Relaxed surfaces of MnNaVO4 (Pnma)

Miller indices refer to the conventional cell with roughly a = 9.5 Å, b = 6.8 Å, c = 5.3 Å. A slab's termination, or an adsorbate's site, needn't be the most stable one. Unless it was free, the lattice is the bulk crystal's, which may come from another functional.

A (110) slab (16 Mn, 16 Na, 64 O and 16 V atoms), relaxed in r2SCAN+rVV10+U:
112
Lattice="10.5343 0 0 0 11.7024 0 0 0 26.8211" pbc="T T F"
O 0.733 10.739 7.444
O 6.092 10.865 7.388
O 3.773 3.357 8.569
Na 7.761 5.249 8.556
Na 2.392 5.404 8.575
O 3.835 0.149 8.686
O 4.994 5.863 8.725
O 9.055 0.176 8.755
O 10.367 5.884 8.833
V 5.405 11.167 8.808
O 9.316 3.3 8.858
V 0.078 11.181 8.85
Mn 2.717 1.752 9.244
Mn 7.923 1.814 9.29
V 4.943 4.26 9.409
O 6.483 3.499 9.455
Na 2.629 10.077 9.493
Mn 5.372 7.588 9.645
O 1.154 0.561 9.674
V 10.295 4.379 9.713
Mn 0.059 7.667 9.717
O 5.375 9.581 9.741
O 6.435 0.488 9.758
Na 7.909 10.153 9.81
O 0.06 9.66 9.88
O 1.335 3.757 10.049
O 7.364 7.025 10.007
O 2.09 7.254 9.999
O 4.35 4.407 11.002
O 9.503 4.692 11.189
Na 0.14 1.721 11.317
Na 5.413 1.84 11.278
O 3.012 1.817 11.414
O 8.28 1.914 11.465
O 4.353 7.682 11.532
V 7.901 7.298 11.611
V 2.649 7.363 11.617
O 9.59 7.701 11.589
O 3.488 10.763 11.589
O 8.849 10.879 11.81
Mn 5.253 9.737 11.911
Mn 2.592 3.834 11.954
Mn 0.071 9.813 12.043
O 7.051 8.669 12.111
Mn 8.017 3.855 12.29
O 1.782 8.626 12.318
V 2.737 0.364 12.351
V 8.013 0.49 12.456
O 2.32 5.919 12.542
Na 5.175 5.766 12.653
O 7.509 5.973 12.684
O 1.092 11.637 12.723
O 6.359 11.677 12.682
Na 0.006 5.928 12.811
O 0.844 3.182 12.944
O 6.168 3.228 12.921
O 3.543 0.527 13.835
O 8.732 0.77 13.959
O 3.714 3.887 14.019
Na 7.875 9.624 13.986
O 4.915 9.568 14.093
O 8.977 3.919 14.195
Na 2.56 9.79 14.151
O 10.181 9.653 14.292
V 0.116 3.442 14.442
V 5.349 3.413 14.393
O 4.433 6.883 14.538
Mn 5.38 11.684 14.548
O 9.652 6.934 14.628
Mn 2.71 5.742 14.784
Mn 10.45 0.026 14.917
Mn 7.878 5.803 14.862
O 6.14 4.695 15.149
O 0.91 4.782 15.089
V 5.267 8.217 15.138
V 0.001 8.232 15.243
O 5.587 1.938 15.321
O 6.962 7.833 15.251
O 1.695 7.887 15.252
Na 2.79 1.966 15.409
O 0.411 2.051 15.458
O 6.864 10.834 15.64
Na 7.999 2.173 15.659
O 1.709 11.152 15.793
O 4.682 8.462 16.733
O 9.241 0.042 16.787
O 2.758 5.962 16.932
O 10.016 8.365 16.875
O 3.723 3.31 16.994
Na 10.523 5.478 17.13
O 7.972 5.907 17.054
Mn 7.981 7.904 17.135
Mn 2.7 7.954 17.114
V 7.654 11.157 17.114
Na 5.299 5.453 17.202
O 3.88 0.305 17.309
O 9.123 3.327 17.252
V 2.321 11.289 17.379
Mn 5.244 2.013 17.486
Mn 0.185 2.18 17.63
O 6.691 0.575 17.927
V 2.797 4.434 17.929
O 6.428 3.609 17.991
V 7.968 4.354 18.049
O 7.673 9.665 18.023
O 2.36 9.686 18.059
O 1.188 0.523 18.239
O 1.215 3.834 18.208
Na 5.127 10.229 18.194
Na 10.311 10.193 18.294
O 3.635 4.826 19.253
O 8.457 4.728 19.532

A (001) slab (8 Mn, 8 Na, 32 O and 8 V atoms), relaxed in r2SCAN+rVV10+U:
56
Lattice="6.821 0 0 0 9.509 0 0 0 25.8246" pbc="T T F"
O 1.933 6.102 7.536
Na 1.281 3.926 7.676
O 5.84 3.773 7.808
O 3.251 3.075 8.33
O 5.185 1.093 8.682
V 4.827 2.88 8.784
Na 5.187 5.829 8.88
V 1.821 6.632 9.079
O 1.755 8.47 9.159
Mn 3.593 9.424 9.245
Mn 6.748 9.417 9.23
O 0.436 5.954 9.828
O 3.18 6.128 9.981
O 5.192 8.222 9.992
O 5.055 3.584 10.404
O 0.418 1.112 10.746
O 3.152 1.042 10.843
O 1.775 3.48 11.382
V 1.773 1.748 11.547
Mn 0.083 4.743 11.516
Mn 3.513 4.693 11.483
Na 5.208 1.567 11.579
V 5.185 7.704 11.695
Na 1.784 8.161 11.734
O 5.221 5.983 11.953
O 3.865 8.317 12.533
O 6.501 8.362 12.511
O 1.707 5.964 12.653
O 1.707 1.21 13.171
O 3.865 3.563 13.291
O 6.501 3.608 13.314
O 5.221 1.229 13.872
V 5.185 2.95 14.13
Na 1.784 3.407 14.091
Na 5.208 6.322 14.245
V 1.773 6.503 14.278
Mn 3.513 9.448 14.342
Mn 0.083 9.497 14.308
O 1.775 8.235 14.442
O 3.152 5.796 14.981
O 0.418 5.866 15.079
O 5.055 8.338 15.42
O 3.18 1.374 15.844
O 5.192 3.467 15.833
O 0.436 1.2 15.996
Mn 3.593 4.67 16.58
Mn 6.748 4.662 16.594
V 1.821 1.877 16.745
O 1.755 3.716 16.666
Na 5.187 1.075 16.944
V 4.827 7.634 17.04
O 5.185 5.848 17.143
O 3.251 7.829 17.495
O 5.84 8.527 18.017
Na 1.281 8.681 18.148
O 1.933 1.348 18.289

A (210) slab (24 Mn, 24 Na, 96 O and 24 V atoms), relaxed in r2SCAN+rVV10+U with the first 76 atoms held:
168
Lattice="10.5343 0 0 0 16.629 0 0 0 26.5213" pbc="T T F"
Na 2.694 7.793 11.141
Na 7.961 7.793 11.141
Na 5.207 16.107 11.141
Na 10.474 16.107 11.141
O 0.319 7.739 11.218
O 5.586 7.739 11.218
O 2.315 16.053 11.218
O 7.582 16.053 11.218
Mn 0 5.596 11.31
Mn 5.267 5.596 11.31
Mn 2.634 13.91 11.31
Mn 7.901 13.91 11.31
O 4.948 3.453 11.402
O 10.215 3.453 11.402
O 2.953 11.767 11.402
O 8.22 11.767 11.402
Na 2.573 3.399 11.48
Na 7.84 3.399 11.48
Na 0.06 11.713 11.48
Na 5.328 11.713 11.48
O 1.728 5.266 12.411
O 6.995 5.266 12.411
O 0.905 13.581 12.411
O 6.173 13.581 12.411
O 4.362 0.997 12.571
O 9.629 0.997 12.571
O 3.539 9.312 12.571
O 8.806 9.312 12.571
V 5.173 2.459 12.829
V 10.44 2.459 12.829
V 2.728 10.773 12.829
V 7.995 10.773 12.829
O 4.186 6.325 13.246
O 9.453 6.325 13.246
O 3.715 14.64 13.246
O 8.982 14.64 13.246
Mn 2.634 0.079 13.261
Mn 7.901 0.079 13.261
O 1.552 2.148 13.275
O 6.819 2.148 13.275
Mn 0 8.394 13.261
Mn 5.267 8.394 13.261
O 1.082 10.462 13.275
O 6.349 10.462 13.275
V 2.539 6.014 13.693
V 7.806 6.014 13.693
V 0.095 14.329 13.693
V 5.362 14.329 13.693
O 1.728 7.475 13.95
O 6.995 7.475 13.95
O 0.905 15.79 13.95
O 6.173 15.79 13.95
O 4.362 3.206 14.111
O 9.629 3.206 14.111
O 3.539 11.521 14.111
O 8.806 11.521 14.111
Na 5.207 5.074 15.041
Na 10.474 5.074 15.041
Na 2.694 13.388 15.041
Na 7.961 13.388 15.041
O 2.315 5.02 15.119
O 7.582 5.02 15.119
O 0.319 13.334 15.119
O 5.586 13.334 15.119
Mn 2.634 2.877 15.211
Mn 7.901 2.877 15.211
Mn 0 11.192 15.211
Mn 5.267 11.192 15.211
O 2.953 0.734 15.303
O 8.22 0.734 15.303
O 4.948 9.049 15.303
O 10.215 9.049 15.303
Na 0.06 0.68 15.381
Na 5.328 0.68 15.381
Na 2.573 8.995 15.381
Na 7.84 8.995 15.381
O 3.047 6.141 7.418
O 4.854 14.456 7.418
Na 5.6 5.906 7.478
O 7.977 5.858 7.453
Na 2.301 14.221 7.478
O 10.458 14.172 7.453
Na 10.367 6.053 7.744
Na 8.068 14.368 7.744
Mn 2.791 7.946 8.122
Mn 5.11 16.26 8.122
O 3.806 3.664 8.432
O 5.715 7.914 8.427
O 0.813 7.977 8.425
O 4.095 11.979 8.432
O 2.186 16.228 8.427
O 7.087 16.292 8.425
O 8.905 3.599 8.623
O 9.53 11.913 8.623
V 2.854 5.023 8.755
V 5.047 13.337 8.755
V 8.027 5.03 8.893
V 10.408 13.345 8.893
O 1.21 4.63 9.102
O 6.691 12.944 9.102
Mn 10.499 2.723 9.423
Mn 7.936 11.038 9.423
O 4.344 0.843 9.496
Mn 5.321 2.851 9.47
O 6.383 4.731 9.463
O 3.557 9.157 9.496
Mn 2.58 11.165 9.47
O 1.517 13.046 9.463
O 9.456 0.845 9.569
O 8.979 9.16 9.569
V 2.616 0.422 9.774
V 7.837 0.441 9.794
V 5.285 8.736 9.774
V 0.063 8.755 9.794
O 1.715 1.839 9.974
O 6.186 10.154 9.974
O 6.953 1.845 10.102
O 3.505 5.836 10.119
O 8.951 5.934 10.052
O 0.948 10.159 10.102
O 4.395 14.15 10.119
O 9.484 14.249 10.052
O 0.882 2.616 16.403
O 9.589 6.593 16.433
O 7.019 10.93 16.403
O 8.846 14.908 16.433
O 6.303 2.566 16.469
O 4.328 6.671 16.534
O 1.597 10.88 16.469
O 3.572 14.985 16.534
V 10.466 8.009 16.72
V 7.969 16.324 16.72
V 5.25 8.068 16.752
V 2.651 16.382 16.752
O 1.546 7.592 16.949
O 6.355 15.907 16.949
O 6.981 7.648 17.019
O 0.92 15.963 17.019
O 3.752 3.795 17.065
Mn 7.92 5.63 17.075
Mn 2.625 5.724 17.07
O 4.148 12.11 17.065
Mn 10.515 13.945 17.075
Mn 5.276 14.039 17.07
O 9.089 3.798 17.393
O 9.346 12.113 17.393
V 5.384 3.477 17.633
V 2.516 11.792 17.633
V 0.212 3.427 17.757
V 7.689 11.742 17.757
O 6.288 4.9 17.914
O 1.613 13.214 17.914
O 8.71 0.469 18.093
O 3.076 0.582 18.098
O 1.137 4.794 18.073
O 9.725 8.784 18.093
O 4.824 8.897 18.098
O 6.764 13.108 18.073
Mn 0.156 0.517 18.408
Mn 7.745 8.831 18.408
Na 7.696 2.374 18.757
Na 0.205 10.688 18.757
Na 2.957 2.6 19.035
Na 4.944 10.914 19.035
O 0.403 2.325 19.104
O 5.328 2.639 19.066
O 7.498 10.639 19.104
O 2.573 10.953 19.066

A (100) slab (16 Mn, 16 Na, 64 O and 16 V atoms), relaxed in r2SCAN+rVV10+U:
112
Lattice="6.821 0 0 0 10.5343 0 0 0 33.8379" pbc="T T F"
O 0.607 3.688 8.229
O 2.804 8.955 8.229
Mn 3.088 0.395 8.291
O 3.216 2.52 8.299
Mn 0.322 5.663 8.291
O 0.195 7.787 8.299
Na 5.385 2.719 8.695
Na 4.846 7.986 8.695
O 5.07 0.199 8.795
O 5.162 5.466 8.795
O 1.166 1.031 8.928
O 2.245 6.298 8.928
V 1.692 2.633 9.051
V 1.719 7.9 9.051
V 5.021 0.043 10.497
V 5.211 5.31 10.497
O 1.72 3.058 10.761
O 1.691 8.326 10.761
O 3.542 0.773 10.95
O 6.689 6.04 10.95
Na 1.426 0.048 11.012
O 5.139 3.64 10.981
Na 1.984 5.316 11.012
O 5.092 8.907 10.981
O 6.24 0.918 11.284
O 3.992 6.185 11.284
Mn 3.377 2.543 12.106
Mn 6.78 2.698 12.144
Mn 0.033 7.81 12.106
Mn 3.452 7.965 12.144
O 2.923 4.293 13.202
O 0.487 9.56 13.202
O 1.713 1.513 13.29
O 0.243 4.37 13.325
O 1.698 6.781 13.29
O 3.168 9.637 13.325
O 5.036 2.33 13.475
O 5.195 7.598 13.475
Na 4.962 5.217 13.588
Na 5.27 10.484 13.588
V 1.635 5.148 13.886
V 1.775 10.415 13.886
V 5.09 2.538 15.207
V 5.141 7.806 15.207
Na 1.707 2.56 15.501
Na 1.704 7.827 15.501
O 1.703 4.941 15.622
O 1.708 10.208 15.622
O 3.762 1.716 15.848
O 6.459 1.725 15.793
O 5.081 4.183 15.762
O 3.773 6.992 15.793
O 6.47 6.983 15.848
O 5.151 9.45 15.762
Mn 0.004 0.016 16.915
Mn 3.406 5.283 16.915
Mn 6.817 5.254 16.93
Mn 3.415 10.521 16.93
O 3.061 3.553 17.996
O 0.35 8.82 17.996
O 1.741 1.087 18.082
O 0.363 3.546 18.055
O 1.67 6.354 18.082
O 3.047 8.813 18.055
O 5.119 0.329 18.223
O 5.113 5.596 18.223
Na 5.115 2.709 18.346
Na 5.116 7.976 18.346
V 1.732 2.731 18.638
V 1.678 7.998 18.638
V 5.188 0.12 19.959
V 5.044 5.387 19.959
Na 1.865 0.051 20.257
Na 1.546 5.318 20.257
O 1.788 2.936 20.371
O 1.623 8.203 20.371
O 6.582 0.895 20.52
O 3.649 6.162 20.52
O 3.902 0.978 20.643
O 5.109 3.755 20.555
O 6.33 6.245 20.643
O 5.122 9.022 20.555
Mn 0.043 2.567 21.701
Mn 3.446 2.729 21.739
Mn 3.367 7.834 21.701
Mn 6.786 7.996 21.739
O 0.585 4.351 22.553
O 2.826 9.618 22.553
Na 5.398 5.218 22.831
Na 4.833 10.485 22.831
O 1.679 1.628 22.865
O 3.283 4.491 22.906
O 1.732 6.895 22.865
O 0.128 9.758 22.906
O 5.103 2.207 23.08
O 5.128 7.474 23.08
V 1.8 5.224 23.348
V 1.61 10.491 23.348
V 5.131 2.63 24.791
V 5.101 7.898 24.791
O 5.661 4.231 24.914
O 4.571 9.498 24.914
O 1.745 5.068 25.049
O 1.665 10.336 25.049
Na 1.435 2.546 25.155
Na 1.975 7.813 25.155
O 3.606 2.746 25.542
Mn 3.731 4.867 25.538
O 6.625 8.013 25.542
Mn 6.501 10.135 25.538
O 6.214 1.573 25.611
O 4.017 6.841 25.611
